Relaxed structures: P3221 SiO2(01-11) on P-4m2 InGaAs2(100) [zincblende (110)]

3 cells of SiO2(01-11) on 4 of InGaAs2(100), with [11-2-3] along [011]; the film is strained by −0.3% and −1.8% in the plane and +0.4% along its normal. The learned potential PET-MAD placed the film on the substrate, for up to three pairs of terminations. DFT then relaxed up to 6 Å on each side of the interface, with the rest of the substrate held and the rest of the film rigid, and the same atoms of each slab alone.

The interface (As48Ga24In24O108Si54), relaxed in r2SCAN+rVV10:
258
Lattice="4.1287 5.929 0 -12.3861 5.929 0 0 0 57.6" pbc="T T F"
As -0.004 1.472 6.969
As -8.261 7.401 6.969
As -4.133 7.401 6.969
As -0.004 7.401 6.969
Ga -2.068 2.571 7.738
Ga -10.325 8.5 7.738
Ga -6.197 8.5 7.738
Ga -2.068 8.5 7.738
In 0.001 0.029 9.204
In -8.256 5.958 9.204
In -4.128 5.958 9.204
In 0.001 5.958 9.204
As -6.194 4.345 9.399
As -2.065 4.346 9.399
As 2.063 4.345 9.399
As -6.194 10.274 9.399
As 0.002 1.565 11.375
Ga -2.063 2.944 11.44
As -8.255 7.494 11.375
As -4.127 7.494 11.375
As 0.002 7.494 11.375
Ga -10.32 8.873 11.44
Ga -6.191 8.873 11.44
Ga -2.063 8.873 11.44
In 0 0 13.476
As -6.193 4.327 13.476
As -2.064 4.327 13.476
As 2.064 4.327 13.476
In -8.257 5.929 13.476
In -4.129 5.929 13.476
In 0 5.929 13.476
As -6.193 10.256 13.476
As 0 1.602 15.54
Ga -6.193 2.964 15.54
Ga -2.064 2.965 15.54
Ga 2.064 2.965 15.54
As -8.257 7.531 15.54
As -4.129 7.531 15.54
As 0 7.531 15.54
Ga -6.193 8.893 15.54
In 0 0 17.604
As -6.193 4.327 17.604
As -2.064 4.327 17.604
As 2.064 4.327 17.604
In -8.257 5.929 17.604
In -4.129 5.929 17.604
In 0 5.929 17.604
As -6.193 10.256 17.604
As 0 1.602 19.669
Ga -6.193 2.964 19.669
Ga -2.064 2.965 19.669
Ga 2.064 2.965 19.669
As -8.257 7.531 19.669
As -4.129 7.531 19.669
As 0 7.531 19.669
Ga -6.193 8.893 19.669
In 0 0 21.733
As -6.193 4.327 21.733
As -2.064 4.327 21.733
As 2.064 4.327 21.733
In -8.257 5.929 21.733
In -4.129 5.929 21.733
In 0 5.929 21.733
As -6.193 10.256 21.733
As 0 1.602 23.797
Ga -6.193 2.964 23.797
Ga -2.064 2.965 23.797
Ga 2.064 2.965 23.797
As -8.257 7.531 23.797
As -4.129 7.531 23.797
As 0 7.531 23.797
Ga -6.193 8.893 23.797
As -2.099 4.298 25.805
In -0.047 5.908 25.849
In -8.213 11.818 25.832
As 2.054 4.346 25.893
As -6.229 4.359 25.887
In -4.14 5.945 25.889
In -8.263 5.992 25.892
As -6.136 10.246 25.858
Ga -2.015 2.86 27.778
As 0.068 1.518 27.897
As -0.088 7.572 27.864
As -8.247 7.686 27.901
Ga -6.112 8.875 27.912
Ga -2.116 8.915 27.947
Ga 1.988 3.034 28.014
As -4.11 7.458 28.038
In -0.586 5.834 29.7
In -3.881 5.515 29.822
As -5.978 10.466 29.793
As -2.032 3.743 29.946
As 1.852 4.708 29.99
In -8.12 6.242 30.019
In 0.016 0.038 30.082
As -6.221 4.311 30.073
O -2.332 6.44 31.18
O -5.347 9.653 31.348
O 0.518 1.451 31.459
Si 1.135 4.912 32.238
Si -5.879 3.427 32.297
O -4.562 6.514 32.44
Si -8.555 7.075 32.381
O -1.82 2.151 32.528
O -4.328 2.985 32.527
O 0.367 6.351 32.461
Si -2.949 6.698 32.635
O -7.426 10.398 32.594
Si -0.205 2.171 32.667
O 0.178 3.757 32.777
O -9.271 8.475 32.819
Si -5.819 10.288 32.777
O -7.053 7.245 33.011
O -2.697 8.254 32.988
Si -3.279 1.865 33.094
O -6.315 4.734 33.122
O 2.501 5.074 33.082
O -9.363 5.843 33.076
Si -5.849 6.248 33.374
Si -8.739 9.902 33.365
O -2.498 5.779 33.899
O 0.187 1.5 34.085
O -5.43 9.385 34.062
O -3.194 1.883 34.716
O -5.506 6.38 34.935
O -8.428 9.937 34.937
Si -2.424 5.598 35.516
Si 0.315 1.629 35.674
Si -5.239 9.555 35.671
O -5.318 2.807 35.814
O 1.598 4.772 35.809
O -7.997 6.782 35.803
Si -3.721 2.718 36.011
O -3.158 4.238 35.982
O -0.874 5.528 35.974
O -3.671 9.45 36.03
Si 3.179 4.791 36.115
O -10.502 7.576 36.069
O -0.331 2.995 36.249
O -9.934 5.042 36.182
Si -6.428 6.874 36.167
O -0.455 0.378 36.339
O -3.044 6.893 36.271
O -6.048 8.41 36.473
Si 0.206 4.49 36.564
Si -9.396 6.517 36.56
Si -2.564 8.414 36.575
O -3.365 1.964 37.418
O -6.118 5.917 37.418
O -8.87 9.87 37.418
O 0.458 4.679 38.156
O -9.175 6.656 38.156
O -2.294 8.632 38.156
Si -3.174 2.108 39.016
Si -5.927 6.061 39.016
Si -8.679 10.013 39.016
O 0.887 1.345 39.142
O -1.865 5.297 39.142
O -4.618 9.25 39.142
O -1.598 2.086 39.366
Si -0.282 5.298 39.447
O -4.351 6.038 39.366
Si -9.915 7.274 39.447
Si -3.034 9.25 39.447
O -7.103 9.991 39.366
O -3.772 3.498 39.568
O 3.109 5.475 39.568
O -6.524 7.451 39.568
O -6.683 4.836 39.733
O 0.198 6.812 39.733
O -9.435 8.788 39.733
Si -0.498 1.04 39.898
Si -3.251 4.993 39.898
Si -6.003 8.945 39.898
O 0.043 4.412 40.752
O -9.59 6.388 40.752
O -2.709 8.364 40.752
O -0.262 1.198 41.49
O -3.014 5.151 41.49
O -5.767 9.104 41.49
Si 0.235 4.556 42.35
Si -9.399 6.532 42.35
Si -2.518 8.508 42.35
O -2.585 1.816 42.477
O -5.338 5.769 42.477
O -8.09 9.721 42.477
O -5.071 2.557 42.701
O 1.81 4.533 42.701
O -7.823 6.51 42.701
Si -1.002 1.816 42.782
Si -3.754 5.769 42.782
Si -6.507 9.721 42.782
O -7.244 3.97 42.902
O -0.363 5.946 42.902
O -9.997 7.922 42.902
O -0.521 3.33 43.068
O -10.155 5.307 43.068
O -3.274 7.283 43.068
Si -6.723 5.464 43.233
Si 0.158 7.44 43.233
Si -9.476 9.417 43.233
O -0.676 0.93 44.087
O -3.429 4.883 44.087
O -6.181 8.836 44.087
O -6.487 5.622 44.825
O 0.394 7.598 44.825
O -9.239 9.575 44.825
Si -0.473 1.078 45.68
O 0.805 4.32 45.669
Si -3.225 5.03 45.68
O -8.829 6.296 45.669
O -1.947 8.272 45.669
Si -5.978 8.983 45.68
O -1.659 4.975 45.995
O -11.292 6.952 45.995
O -4.411 8.928 45.995
Si -4.523 2.286 46.076
Si 2.358 4.263 46.076
Si -7.276 6.239 46.076
O -1.054 2.466 46.245
O -3.807 6.418 46.245
O -6.559 10.371 46.245
O -3.987 3.802 46.499
Si -0.519 3.979 46.539
O 2.894 5.778 46.499
Si -10.153 5.955 46.539
O -6.739 7.754 46.499
Si -3.272 7.932 46.539
O -7.061 5.278 47.34
O -0.18 7.254 47.34
O -9.813 9.231 47.34
O -0.147 4.189 48.076
O -9.781 6.165 48.076
O -2.9 8.141 48.076
O 0.271 0.892 48.851
O -2.482 4.844 48.851
Si -6.726 5.34 48.917
Si 0.156 7.316 48.917
O -5.234 8.797 48.851
Si -9.478 9.293 48.917
O -2.337 1.423 48.965
Si -3.928 4.338 49.015
O -5.089 5.375 48.965
Si 2.953 6.315 49.015
Si -6.681 8.291 49.015
O -7.842 9.328 48.965
O -4.365 2.885 49.447
O 2.516 4.861 49.447
O -7.118 6.837 49.447
Si -0.922 4.566 49.502
Si -10.556 6.542 49.502
Si -3.674 8.519 49.502
O -7.323 4.158 49.766
O -0.442 6.134 49.766
O -10.076 8.111 49.766
O -0.882 3.533 50.624
O -10.515 5.509 50.624
O -3.634 7.486 50.624
